Relaxed surfaces of Mn3In2Cl8 (P63/mmc)

Miller indices refer to the conventional cell with roughly a = 7.5 Å, c = 14.8 Å. A slab's termination, or an adsorbate's site, needn't be the most stable one. Unless it was free, the lattice is the bulk crystal's, which may come from another functional.

A (11-22) slab (64 Cl, 16 In and 24 Mn atoms), relaxed in r2SCAN+rVV10 with the first 42 atoms held:
104
Lattice="12.7446 0 0 0 16.5288 0 0 0 27.5413" pbc="T T F"
Cl 4.19 2.963 11.727
Cl 2.182 11.228 11.727
Cl 10.623 3.016 11.752
Cl 8.494 11.281 11.752
Cl 7.462 7.939 12.097
Cl 11.655 16.204 12.097
Cl 1.094 7.901 12.187
Cl 5.278 16.166 12.187
Mn 3.179 0.903 12.754
Mn 9.565 0.901 12.753
In 2.123 5.034 12.754
In 6.371 5.026 12.769
Mn 3.193 9.168 12.754
Mn 9.551 9.165 12.753
In 0.001 13.291 12.769
In 4.249 13.298 12.754
Cl 1.09 2.166 13.335
Cl 5.282 10.43 13.335
Cl 7.466 2.117 13.42
Cl 11.65 10.381 13.42
Cl 4.19 7.103 13.784
Cl 10.623 7.051 13.757
Cl 8.494 15.315 13.757
Cl 2.182 15.367 13.784
Mn 6.372 0.078 14.412
Mn 0 8.342 14.412
Cl 10.562 1.327 15.021
Cl 4.25 1.38 15.046
Cl 2.122 9.644 15.046
Cl 8.555 9.591 15.021
Cl 1.09 6.303 15.391
Cl 5.282 14.567 15.391
Cl 7.466 6.265 15.481
Cl 11.65 14.529 15.481
In 8.495 3.397 16.047
Mn 3.179 7.528 16.046
Mn 9.565 7.531 16.048
In 10.622 11.662 16.047
Mn 3.193 15.793 16.046
Mn 9.551 15.795 16.048
In -0.001 3.39 16.063
In 6.373 11.654 16.063
Cl 8.244 2.35 7.295
Cl 10.873 10.614 7.295
Cl 4.408 4.347 8.308
Cl 1.964 12.612 8.309
Mn 6.282 2.901 8.426
Mn 0.091 11.165 8.426
Cl 4.859 0.997 8.533
Cl 1.514 9.262 8.532
Cl 10.4 4.982 8.749
Cl 8.718 13.246 8.749
Cl 11.653 1.505 8.819
Cl 7.464 9.769 8.819
In 8.146 6.897 9.245
In 10.972 15.162 9.245
Mn 9.603 2.747 9.353
Mn 9.514 11.011 9.353
Mn 3.254 2.549 9.541
In 12.591 6.671 9.507
Mn 3.118 10.814 9.541
In 6.527 14.935 9.507
Cl 1.184 3.738 9.978
Cl 5.188 12.002 9.978
Cl 7.471 3.77 10.312
Cl 11.646 12.034 10.312
Cl 8.705 0.393 10.395
Cl 10.413 8.657 10.395
Cl 2.064 0.458 10.473
Cl 4.309 8.723 10.473
Mn 12.711 1.763 11.087
Mn 6.406 10.028 11.087
Cl 4.37 5.256 16.581
Cl 2.003 13.52 16.581
Cl 7.461 0.553 16.661
Cl 11.656 8.818 16.661
Cl 1.179 0.421 16.963
Cl 10.676 5.523 17.029
Cl 5.193 8.685 16.963
Cl 8.441 13.788 17.029
Mn 6.317 6.515 17.726
Mn 0.055 14.78 17.726
Cl 8.404 8.002 18.322
Cl 10.713 16.266 18.322
Cl 2.223 7.501 18.385
Cl 4.15 15.765 18.385
Cl 1.176 4.108 18.716
Cl 5.196 12.372 18.716
Cl 7.686 4.56 18.779
Mn 3.354 5.07 18.789
Cl 11.431 12.824 18.779
Mn 3.018 13.335 18.789
Mn 9.538 5.985 19.102
Mn 9.579 14.249 19.102
Cl 4.358 2.886 19.262
Cl 2.014 11.151 19.263
In 6.469 0.572 19.539
In 12.648 8.837 19.539
In 2.017 1.422 19.755
Cl 5.088 6.398 19.841
In 4.355 9.687 19.755
Cl 1.284 14.663 19.841
Cl 11.083 6.415 20.681
Cl 8.034 14.679 20.68

A (0001) slab (32 Cl, 8 In and 12 Mn atoms), relaxed in r2SCAN+rVV10 with the first 20 atoms held:
52
Lattice="7.3555 0 0 0 12.7446 0 0 0 29.142" pbc="T T F"
Cl 3.674 2.122 12.318
Cl 7.353 2.182 12.26
Cl 1.792 5.282 12.261
Cl 5.567 5.278 12.255
Cl 7.352 8.494 12.318
Cl 3.675 8.555 12.26
Cl 1.89 11.65 12.255
Cl 5.47 11.655 12.261
In 0.013 0.001 14.571
In 7.35 4.249 14.571
In 3.69 6.373 14.571
In 3.673 10.622 14.571
Cl 3.674 2.122 16.824
Cl 7.352 8.494 16.824
Cl 7.353 2.182 16.882
Cl 1.792 5.282 16.881
Cl 5.567 5.278 16.887
Cl 3.675 8.555 16.882
Cl 1.89 11.65 16.887
Cl 5.47 11.655 16.881
In 3.67 2.125 7.508
In 7.348 8.497 7.508
Cl 1.915 1.109 9.446
Cl 5.443 1.105 9.439
Cl 3.676 4.161 9.441
Cl 7.352 4.25 9.447
Cl 1.765 7.478 9.439
Cl 5.593 7.481 9.446
Cl 7.353 10.534 9.441
Cl 3.674 10.622 9.447
Mn 3.685 0.002 10.87
Mn 1.836 3.192 10.872
Mn 5.508 3.178 10.869
Mn 0.008 6.375 10.87
Mn 1.831 9.55 10.869
Mn 5.514 9.564 10.872
Mn 1.831 3.195 18.273
Mn 5.513 3.181 18.275
Mn 0.007 6.37 18.274
Mn 1.835 9.553 18.275
Mn 5.509 9.567 18.273
Mn 3.685 12.742 18.274
Cl 1.924 1.114 19.675
Cl 5.436 1.109 19.683
Cl 3.675 4.152 19.681
Cl 7.351 4.25 19.703
Cl 1.758 7.481 19.683
Cl 5.602 7.486 19.675
Cl 7.353 10.524 19.681
Cl 3.673 10.622 19.703
In 0.011 0 21.403
In 3.689 6.373 21.403

A (11-20) slab (64 Cl, 16 In and 24 Mn atoms), relaxed in r2SCAN+rVV10 with the first 52 atoms held:
104
Lattice="12.7446 0 0 0 14.802 0 0 0 27.2678" pbc="T T F"
Cl 8.494 1.448 10.849
In 4.249 3.7 10.848
Cl 8.494 5.953 10.849
Cl 4.25 8.849 10.849
In 8.495 11.101 10.848
Cl 4.25 13.354 10.849
Mn 6.372 0 10.86
Cl 2.182 1.389 10.85
In 0.001 3.7 10.865
Cl 2.182 6.012 10.85
Mn 6.372 7.401 10.86
Cl 10.562 8.79 10.85
In -0.001 11.101 10.865
Cl 10.562 13.413 10.85
Cl 5.282 1.391 12.645
Cl 5.282 6.01 12.645
Cl 7.462 8.792 12.645
Cl 7.462 13.411 12.645
Mn 3.193 0.002 12.686
Cl 11.65 1.385 12.742
Cl 11.65 6.016 12.742
Mn 3.193 7.399 12.686
Mn 9.551 7.403 12.686
Cl 1.094 8.786 12.742
Cl 1.094 13.417 12.742
Mn 9.551 14.8 12.686
Mn 0 0 14.538
Cl 2.122 1.448 14.527
Cl 8.555 1.389 14.528
In 6.373 3.7 14.543
In 10.622 3.7 14.525
Cl 2.122 5.953 14.527
Cl 8.555 6.012 14.528
Mn 0 7.401 14.538
Cl 4.19 8.79 14.528
Cl 10.623 8.849 14.527
In 2.123 11.101 14.525
In 6.371 11.101 14.543
Cl 4.19 13.413 14.528
Cl 10.623 13.354 14.527
Cl 11.655 1.391 16.323
Cl 11.655 6.01 16.323
Cl 1.09 8.792 16.323
Cl 1.09 13.411 16.323
Mn 9.565 0.002 16.364
Cl 5.278 1.385 16.42
Cl 5.278 6.016 16.42
Mn 3.179 7.403 16.364
Mn 9.565 7.399 16.364
Cl 7.466 8.786 16.42
Cl 7.466 13.417 16.42
Mn 3.179 14.8 16.364
In 10.581 3.7 6.694
In 2.164 11.101 6.694
In 6.34 3.7 7.114
In 6.405 11.101 7.114
Cl 1.911 1.059 7.2
Cl 1.911 6.342 7.2
Cl 10.833 8.46 7.2
Cl 10.833 13.743 7.2
Cl 8.533 1.834 7.297
Cl 8.533 5.567 7.297
Cl 4.212 9.235 7.297
Cl 4.212 12.968 7.297
Mn 0 0 8.058
Mn 0 7.401 8.058
Mn 9.48 0.124 8.919
Mn 9.48 7.277 8.919
Mn 3.265 7.525 8.919
Mn 3.265 14.678 8.919
Cl 5.261 1.33 8.996
Cl 5.261 6.071 8.996
Cl 7.483 8.731 8.996
Cl 7.483 13.472 8.996
Cl 11.48 1.753 9.058
Cl 11.48 5.648 9.058
Cl 1.265 9.154 9.058
Cl 1.265 13.049 9.058
Cl 8.404 1.601 18.063
Cl 8.404 5.8 18.063
Cl 4.341 9.002 18.063
Cl 4.341 13.201 18.063
Mn 6.372 0 18.219
Cl 2.109 1.324 18.236
Cl 2.109 6.077 18.236
Mn 6.372 7.401 18.219
Cl 10.636 8.725 18.236
Cl 10.636 13.478 18.236
In 4.192 3.7 18.318
In 8.553 11.101 18.318
In 11.374 3.7 19.066
In 1.371 11.101 19.066
Mn 9.495 0.149 19.707
Mn 9.495 7.252 19.707
Mn 3.25 7.55 19.707
Mn 3.25 14.653 19.707
Cl 5.164 1.199 20.085
Cl 5.164 6.202 20.085
Cl 7.58 8.6 20.085
Cl 7.58 13.603 20.085
Cl 10.712 1.624 20.951
Cl 10.712 5.777 20.951
Cl 2.032 9.025 20.951
Cl 2.032 13.178 20.951

A (21-30) slab (96 Cl, 24 In and 36 Mn atoms), relaxed in r2SCAN+rVV10 with the first 65 atoms held:
156
Lattice="14.802 0 0 0 19.4637 0 0 0 28.7888" pbc="T T F"
Mn 0 8.345 11.581
Mn 7.401 8.345 11.581
In 3.7 18.08 11.585
In 11.101 18.081 11.584
Cl 1.391 10.407 11.926
Cl 6.01 10.407 11.926
Cl 1.385 0.752 11.986
Cl 6.016 0.752 11.986
Cl 8.79 12.546 12.333
Cl 13.413 12.546 12.333
In 3.7 2.773 12.376
Cl 8.849 2.773 12.378
Cl 13.354 2.773 12.378
Mn 0.002 4.854 12.782
Mn 7.399 4.854 12.782
Mn 7.403 14.595 12.771
Mn 14.8 14.595 12.771
Cl 1.448 6.947 13.177
Cl 5.953 6.947 13.177
In 11.101 6.945 13.177
Cl 1.389 16.64 13.224
Cl 6.012 16.64 13.224
Cl 8.792 8.98 13.573
Cl 13.411 8.98 13.573
Cl 8.786 18.783 13.64
Cl 13.417 18.783 13.64
Mn 0 1.392 13.989
Mn 7.401 1.392 13.989
In 3.7 11.128 13.993
In 11.101 11.129 13.992
Cl 1.391 3.455 14.334
Cl 6.01 3.455 14.334
Cl 1.385 13.263 14.394
Cl 6.016 13.263 14.394
Cl 8.79 5.593 14.741
Cl 13.413 5.593 14.741
In 3.7 15.285 14.784
Cl 8.849 15.285 14.786
Cl 13.354 15.285 14.786
Mn 7.403 7.643 15.18
Mn 14.8 7.643 15.18
Mn 0.002 17.366 15.19
Mn 7.399 17.366 15.19
Cl 1.389 9.688 15.632
Cl 6.012 9.688 15.632
Cl 1.448 19.458 15.585
Cl 5.953 19.458 15.585
In 11.101 19.457 15.585
Cl 8.792 2.028 15.981
Cl 13.411 2.028 15.981
Cl 8.786 11.83 16.048
Cl 13.417 11.83 16.048
In 3.7 4.175 16.401
In 11.101 4.177 16.4
Mn 0 13.904 16.397
Mn 7.401 13.904 16.397
Cl 1.391 15.967 16.742
Cl 6.01 15.967 16.742
Cl 1.385 6.311 16.803
Cl 6.016 6.311 16.803
Cl 8.79 18.105 17.149
Cl 13.413 18.105 17.149
In 3.7 8.332 17.193
Cl 8.849 8.333 17.194
Cl 13.354 8.333 17.194
In 2.006 16.965 6.475
Cl 13.365 7.534 7.038
Cl 8.824 7.583 7.013
Cl 1.624 14.457 7.199
Cl 8.407 16.841 7.625
Cl 13.98 17.023 7.586
In 11.05 1.744 7.838
Cl 1.068 10.932 8.194
Cl 6.309 10.962 8.2
Mn 7.533 8.938 8.258
Mn 14.661 8.904 8.271
Cl 6.248 1.135 8.407
Cl 1.056 1.115 8.465
In 11.131 6.218 8.727
Cl 12.984 3.527 8.83
Cl 13.379 13.217 8.798
Cl 8.71 13.333 8.77
Mn 7.28 18.537 8.838
Cl 9.152 3.46 8.881
Mn 0.171 15.091 9.013
In 3.777 5.447 9.207
Mn 0.048 18.57 9.208
Mn 7.438 15.319 9.287
Cl 5.563 16.969 9.397
Cl 1.895 17.084 9.504
Cl 1.534 7.719 9.601
Cl 5.865 7.726 9.589
In 3.68 10.175 9.791
Cl 9.096 0.111 10.023
Cl 12.96 0.241 10.064
Cl 8.958 9.733 10.1
Cl 13.23 9.707 10.109
Mn 7.577 2.183 10.24
Mn 14.569 2.303 10.201
Mn 7.448 11.821 10.342
Mn 14.759 11.785 10.334
Cl 1.365 4.149 10.728
Cl 6.027 4.132 10.73
In 11.207 13.99 10.659
Cl 1.469 13.755 10.787
Cl 5.946 13.817 10.751
Cl 13.637 15.995 10.993
Cl 8.735 6.299 11.201
Cl 13.457 6.297 11.202
Cl 8.702 16.029 11.208
Mn 7.405 0.623 17.504
Mn 14.789 0.632 17.514
Mn 7.424 10.334 17.605
Mn 14.789 10.374 17.614
Cl 1.601 12.472 17.811
Cl 5.901 12.374 17.918
In 11.007 12.801 17.916
Cl 1.553 2.565 18.098
Cl 5.836 2.555 18.092
Cl 13.531 14.717 18.408
Cl 8.992 4.907 18.579
Cl 13.207 4.92 18.562
Cl 8.611 14.577 18.561
Mn 7.466 7.006 18.917
Mn 14.707 7.035 18.931
Cl 1.323 9.043 19.193
Cl 6.097 9.036 19.226
In 3.482 16.24 19.185
Cl 9.039 1.508 19.343
Cl 13.121 1.537 19.325
Cl 8.986 11.191 19.414
Cl 1.237 18.884 19.439
Cl 6.085 18.853 19.395
Mn 0.179 13.291 19.605
Mn 7.338 3.54 19.728
Mn 0.057 3.558 19.726
Cl 13.588 11.371 19.674
Mn 7.258 13.09 19.893
In 11.089 17.844 19.92
In 3.743 1.444 20.088
Cl 1.232 5.538 20.349
Cl 6.127 5.501 20.328
Cl 5.398 14.638 20.485
Cl 12.908 7.689 20.607
Cl 9.207 7.61 20.682
Mn 7.694 0.261 20.935
In 11.151 5.517 20.884
In 4.108 12.067 20.885
Cl 1.67 14.473 20.891
Mn 14.432 0.324 20.963
In 10.912 9.724 21.308
Cl 6.675 2.246 21.732
Cl 0.647 2.302 21.759
Cl 6.699 11.87 21.824
Cl 9.107 18.244 21.938
Cl 13.011 18.316 21.973

A (11-22) slab (64 Cl, 16 In and 24 Mn atoms), relaxed in r2SCAN+rVV10 with the first 42 atoms held:
104
Lattice="12.7446 0 0 0 16.5288 0 0 0 27.5389" pbc="T T F"
In 6.373 1.672 11.505
In 10.622 1.679 11.49
Mn 3.193 5.81 11.489
Mn 9.551 5.813 11.49
In -0.001 9.936 11.505
In 8.495 9.944 11.49
Mn 3.179 14.075 11.489
Mn 9.565 14.078 11.49
Cl 7.462 7.076 12.071
Cl 11.655 15.34 12.071
Cl 1.094 7.027 12.156
Cl 5.278 15.291 12.156
Cl 2.122 3.696 12.493
Cl 8.555 3.748 12.52
Cl 4.25 11.961 12.493
Cl 10.562 12.013 12.52
Mn 0 4.988 13.148
Mn 6.372 13.252 13.148
Cl 4.19 6.236 13.757
Cl 10.623 6.29 13.782
Cl 2.182 14.501 13.757
Cl 8.494 14.554 13.782
Cl 11.655 2.948 14.127
Cl 7.462 11.212 14.127
Cl 5.278 2.91 14.217
Cl 1.094 11.175 14.217
In 0.001 0.035 14.799
In 4.249 0.043 14.783
Mn 3.179 4.177 14.784
Mn 9.565 4.174 14.782
In 2.123 8.307 14.783
In 6.371 8.299 14.799
Mn 3.193 12.441 14.784
Mn 9.551 12.438 14.782
Cl 1.09 5.439 15.365
Cl 7.466 5.39 15.449
Cl 5.282 13.704 15.365
Cl 11.65 13.655 15.449
Cl 2.182 2.111 15.814
Cl 8.494 2.06 15.787
Cl 10.623 10.324 15.787
Cl 4.19 10.376 15.814
Cl 11.134 6.9 6.875
Cl 7.983 15.166 6.874
Cl 5.077 6.943 7.724
Cl 1.295 15.207 7.724
In 4.395 3.643 7.78
In 1.979 11.909 7.781
In 12.65 4.46 8.021
In 6.468 12.726 8.02
Cl 2.058 2.178 8.255
Cl 4.316 10.442 8.254
Mn 9.577 7.36 8.433
Mn 9.54 15.625 8.433
Mn 3.062 0 8.748
Mn 3.311 8.264 8.747
Cl 11.413 0.498 8.759
Cl 5.237 0.961 8.836
Cl 7.704 8.761 8.758
Cl 1.136 9.226 8.836
Cl 8.418 5.346 9.214
Cl 2.216 5.825 9.159
Cl 10.699 13.611 9.214
Cl 4.157 14.089 9.159
Mn 6.316 6.805 9.841
Mn 0.056 15.07 9.84
Cl 10.68 7.82 10.525
Cl 8.437 16.085 10.525
Cl 5.203 4.644 10.587
Cl 1.17 12.908 10.587
Cl 11.651 4.525 10.892
Cl 7.466 12.789 10.892
Cl 4.358 8.086 10.95
Cl 2.015 16.35 10.95
Mn 6.404 3.306 16.468
Mn 12.713 11.57 16.468
Cl 4.302 4.609 17.075
Cl 2.07 12.873 17.075
Cl 11.631 1.302 17.249
Cl 10.411 4.677 17.151
Cl 7.486 9.566 17.249
Cl 8.705 12.941 17.151
Cl 5.217 1.304 17.547
Cl 1.156 9.568 17.547
Mn 3.163 2.498 17.987
Mn 3.21 10.763 17.987
In 12.623 6.594 18.086
In 6.494 14.859 18.085
Mn 9.472 2.312 18.178
Mn 9.645 10.576 18.178
In 8.17 6.443 18.293
In 10.946 14.707 18.293
Cl 7.446 3.566 18.733
Cl 11.671 11.831 18.733
Cl 8.681 0.069 18.763
Cl 10.436 8.333 18.763
Cl 1.527 3.994 19.05
Cl 4.846 12.258 19.05
Cl 1.977 0.664 19.181
Mn 0.083 2.095 19.17
Cl 4.396 8.928 19.181
Mn 6.29 10.359 19.169
Cl 10.845 2.691 20.249
Cl 8.272 10.955 20.249

A (21-30) slab (96 Cl, 24 In and 36 Mn atoms), relaxed in r2SCAN+rVV10 with the first 65 atoms held:
156
Lattice="14.802 0 0 0 19.4637 0 0 0 28.7219" pbc="T T F"
Cl 1.448 13.899 11.523
Cl 5.953 13.899 11.523
In 11.101 13.897 11.523
Cl 1.389 4.129 11.57
Cl 6.012 4.129 11.57
Cl 8.792 15.932 11.919
Cl 13.411 15.932 11.919
Cl 8.786 6.271 11.986
Cl 13.417 6.271 11.986
Mn 0 8.345 12.335
Mn 7.401 8.345 12.335
In 3.7 18.08 12.339
In 11.101 18.081 12.338
Cl 1.385 0.752 12.74
Cl 6.016 0.752 12.74
Cl 1.391 10.407 12.68
Cl 6.01 10.407 12.68
In 3.7 2.773 13.13
Cl 8.849 2.773 13.132
Cl 13.354 2.773 13.132
Cl 8.79 12.546 13.087
Cl 13.413 12.546 13.087
Mn 0.002 4.854 13.536
Mn 7.399 4.854 13.536
Mn 7.403 14.595 13.526
Mn 14.8 14.595 13.526
Cl 1.448 6.947 13.931
Cl 5.953 6.947 13.931
In 11.101 6.945 13.931
Cl 1.389 16.64 13.978
Cl 6.012 16.64 13.978
Cl 8.792 8.98 14.327
Cl 13.411 8.98 14.327
Cl 8.786 18.783 14.394
Cl 13.417 18.783 14.394
Mn 0 1.392 14.743
Mn 7.401 1.392 14.743
In 3.7 11.128 14.747
In 11.101 11.129 14.746
Cl 1.391 3.455 15.088
Cl 6.01 3.455 15.088
Cl 1.385 13.263 15.149
Cl 6.016 13.263 15.149
Cl 8.79 5.593 15.495
Cl 13.413 5.593 15.495
In 3.7 15.285 15.539
Cl 8.849 15.285 15.54
Cl 13.354 15.285 15.54
Mn 7.403 7.643 15.934
Mn 14.8 7.643 15.934
Mn 0.002 17.366 15.944
Mn 7.399 17.366 15.944
Cl 1.448 19.458 16.339
Cl 5.953 19.458 16.339
In 11.101 19.457 16.339
Cl 1.389 9.688 16.386
Cl 6.012 9.688 16.386
Cl 8.792 2.028 16.736
Cl 13.411 2.028 16.736
Cl 8.786 11.83 16.803
Cl 13.417 11.83 16.803
In 3.7 4.175 17.155
In 11.101 4.177 17.154
Mn 0 13.904 17.151
Mn 7.401 13.904 17.151
Cl 1.633 4.154 6.95
Cl 5.768 4.154 6.95
Cl 8.121 0.605 7.017
Cl 14.082 0.605 7.017
In 3.7 12.675 7.41
Cl 9.135 8.679 7.455
Cl 13.068 8.679 7.455
Mn 0.245 2.605 7.885
Mn 7.156 2.605 7.885
In 3.7 16.824 7.883
Cl 1.845 14.662 8.072
Cl 5.556 14.662 8.072
In 11.101 10.652 8.289
Cl 8.667 16.72 8.352
Cl 13.536 16.72 8.352
In 11.101 1.237 8.609
In 3.7 4.454 8.96
Mn 7.516 9.176 9
Mn 14.687 9.176 9
Mn 7.49 18.685 8.98
Mn 14.713 18.685 8.98
Cl 1.371 11.015 9.12
Cl 6.03 11.015 9.12
Cl 1.618 1.305 9.383
Cl 5.783 1.305 9.383
Cl 8.831 3.437 9.389
Cl 13.372 3.437 9.389
Cl 8.687 13.195 9.503
Cl 13.516 13.195 9.503
Mn 0.054 15.275 9.843
Mn 7.347 15.275 9.843
In 11.101 5.928 10.032
Cl 1.577 17.361 10.145
Cl 5.824 17.361 10.145
Cl 1.19 7.602 10.183
Cl 6.211 7.602 10.183
Cl 8.963 0.22 10.612
Cl 13.24 0.22 10.612
In 3.7 9.482 10.835
Cl 8.991 9.793 10.853
Cl 13.212 9.793 10.853
Mn 0.005 2.138 11.23
Mn 7.396 2.138 11.23
Mn 0.018 11.9 11.181
Mn 7.383 11.9 11.181
Cl 1.395 15.957 17.457
Cl 6.006 15.957 17.457
Cl 1.17 6.274 17.646
Cl 6.231 6.274 17.646
Cl 8.905 8.451 17.855
Cl 13.298 8.451 17.855
Cl 8.763 18.105 17.953
Cl 13.44 18.105 17.953
In 3.7 8.187 18.126
Mn 0.016 10.472 18.38
Mn 7.385 10.472 18.38
Mn 0.206 0.518 18.524
Mn 7.195 0.518 18.524
Cl 1.618 12.541 18.556
Cl 5.783 12.541 18.556
Cl 1.762 2.596 18.661
Cl 5.639 2.596 18.661
Cl 8.816 14.607 19.101
Cl 13.387 14.607 19.101
Cl 9.248 5.114 19.179
Cl 12.955 5.114 19.179
In 11.101 16.566 19.488
Mn 7.58 7.1 19.713
Mn 14.623 7.1 19.713
Mn 7.45 3.661 19.817
Mn 14.753 3.661 19.817
Cl 1.36 9.002 19.887
Cl 6.041 9.002 19.887
In 11.101 9.743 19.908
Cl 1.785 18.729 19.858
Cl 5.616 18.729 19.858
In 3.7 15.919 20.046
Cl 8.497 1.612 20.31
Cl 13.706 1.612 20.31
Mn 0.205 13.371 20.382
Mn 7.196 13.371 20.382
Cl 8.398 11.356 20.527
Cl 13.805 11.356 20.527
In 3.7 1.007 20.876
Cl 0.949 5.363 21.099
Cl 6.452 5.363 21.099
Cl 9.274 7.852 21.319
Cl 12.929 7.852 21.319
Cl 1.533 14.637 21.704
Cl 5.868 14.637 21.704
In 11.101 5.753 21.774

A (11-21) slab (96 Cl, 24 In and 36 Mn atoms), relaxed in r2SCAN+rVV10 with the first 56 atoms held:
156
Lattice="12.7446 0 0 0 30.5041 0 0 0 25.0647" pbc="T T F"
In 8.495 9.001 10.739
In 2.123 24.254 10.739
In -0.001 8.997 10.756
In 6.371 24.249 10.756
Cl 5.282 3.627 11.256
Cl 4.25 11.187 11.283
Cl 10.562 11.244 11.299
Cl 11.655 18.879 11.256
Cl 10.623 26.439 11.283
Cl 4.19 26.496 11.299
Cl 11.65 3.61 11.352
Cl 5.278 18.862 11.352
Mn 3.193 4.965 11.631
Mn 9.551 4.968 11.632
Mn 6.372 12.59 11.644
Mn 3.179 20.22 11.632
Mn 9.565 20.217 11.631
Mn 0 27.842 11.644
Cl 7.462 6.327 11.926
Cl 1.09 21.579 11.926
Cl 1.094 6.297 12.019
Cl 2.182 13.941 11.969
Cl 8.494 13.998 11.982
Cl 7.466 21.549 12.019
Cl 2.122 29.25 11.982
Cl 8.555 29.193 11.969
In 6.373 0.928 12.541
In 10.622 0.932 12.524
In 0.001 16.18 12.541
In 4.249 16.184 12.524
Cl 7.462 10.81 13.04
Cl 1.09 26.062 13.04
Cl 2.122 3.118 13.068
Cl 8.555 3.174 13.083
Cl 1.094 10.792 13.136
Cl 2.182 18.426 13.083
Cl 8.494 18.37 13.068
Cl 7.466 26.044 13.136
Mn 0 4.52 13.428
Mn 9.551 12.148 13.416
Mn 3.193 12.151 13.416
Mn 6.372 19.772 13.428
Mn 3.179 27.4 13.416
Mn 9.565 27.403 13.416
Cl 5.282 13.509 13.711
Cl 11.655 28.761 13.711
Cl 4.19 5.871 13.754
Cl 10.623 5.928 13.766
Cl 11.65 13.48 13.804
Cl 10.562 21.123 13.754
Cl 4.25 21.18 13.766
Cl 5.278 28.732 13.804
In 2.123 8.115 14.308
In 6.371 8.11 14.325
In -0.001 23.362 14.325
In 8.495 23.367 14.308
In 2.024 10.658 6.737
In 8.397 25.91 6.737
Cl 11.205 4.523 7.14
Cl 4.832 19.775 7.14
Cl 5.012 5.011 7.71
Cl 11.384 20.263 7.71
Cl 4.155 11.819 7.794
Cl 10.796 12.573 7.819
Cl 10.527 27.071 7.794
Cl 4.423 27.825 7.819
Cl 1.699 7.852 8.028
Cl 8.071 23.104 8.028
Cl 7.692 6.964 8.297
Cl 1.32 22.216 8.297
Mn 9.591 5.563 8.351
Cl 1.81 14.57 8.419
Mn 3.219 20.815 8.351
Cl 8.182 29.822 8.419
Mn 3.094 6.108 8.54
Mn 9.466 21.36 8.54
In 4.304 1.82 8.574
In 10.676 17.072 8.574
Cl 2.094 0.128 8.673
In 12.344 2.207 8.732
Cl 8.467 15.38 8.673
In 5.972 17.459 8.732
Mn 12.67 13.31 9.014
Mn 6.298 28.562 9.014
Cl 2.119 4.102 9.474
Cl 1.194 11.362 9.523
Cl 8.491 19.354 9.474
Cl 7.566 26.614 9.523
Cl 8.403 3.835 9.603
Cl 7.473 11.729 9.555
Cl 2.03 19.087 9.603
Cl 1.101 26.981 9.555
Mn 3.289 13.006 9.728
Mn 9.32 13.291 9.689
Mn 9.661 28.258 9.728
Mn 2.948 28.543 9.689
Mn 6.346 5.426 9.85
Mn 12.718 20.678 9.85
Cl 10.657 6.668 10.196
Cl 5.266 14.381 10.198
Cl 4.285 21.92 10.196
Cl 11.638 29.633 10.198
Cl 11.384 14.727 10.408
Cl 5.012 29.98 10.408
Cl 4.328 6.952 10.453
Cl 10.701 22.204 10.453
Cl 10.735 10.185 14.546
Cl 4.363 25.437 14.546
Cl 5.009 2.447 14.668
Cl 11.382 17.699 14.668
Cl 11.633 2.705 14.8
Cl 5.261 17.957 14.8
Cl 4.267 10.43 14.858
Cl 10.639 25.682 14.858
Mn 12.729 11.7 15.235
Mn 6.357 26.952 15.235
Mn 9.557 3.949 15.332
Mn 3.184 19.201 15.332
Mn 2.915 3.79 15.365
Mn 9.287 19.042 15.365
Cl 1.048 5.393 15.53
Cl 7.607 5.669 15.516
Cl 2.027 13.274 15.46
Cl 7.42 20.645 15.53
Cl 1.235 20.921 15.516
Cl 8.4 28.526 15.46
Cl 8.498 13.007 15.58
Cl 2.125 28.259 15.58
Mn 6.287 3.838 16.163
Mn 12.659 19.09 16.163
Cl 2.066 1.707 16.358
In 5.96 14.849 16.369
Cl 8.438 16.959 16.358
In 12.332 30.101 16.369
In 4.337 0.094 16.465
Cl 8.074 2.339 16.545
Mn 9.496 11.012 16.496
In 10.709 15.346 16.465
Cl 1.702 17.591 16.545
Mn 3.123 26.264 16.496
In 11.204 7.287 16.588
In 4.831 22.539 16.588
Mn 3.193 11.528 16.701
Mn 9.565 26.78 16.701
Cl 1.306 10.111 16.765
Cl 7.678 25.363 16.765
Cl 8.287 9.149 16.948
Cl 1.915 24.401 16.948
Cl 4.328 4.558 17.244
Cl 10.7 19.81 17.244
Cl 11.411 12.114 17.338
Cl 5.039 27.366 17.338
Cl 10.477 4.889 17.357
Cl 4.105 20.141 17.357
Cl 4.813 12.541 17.925
Cl 11.185 27.793 17.925
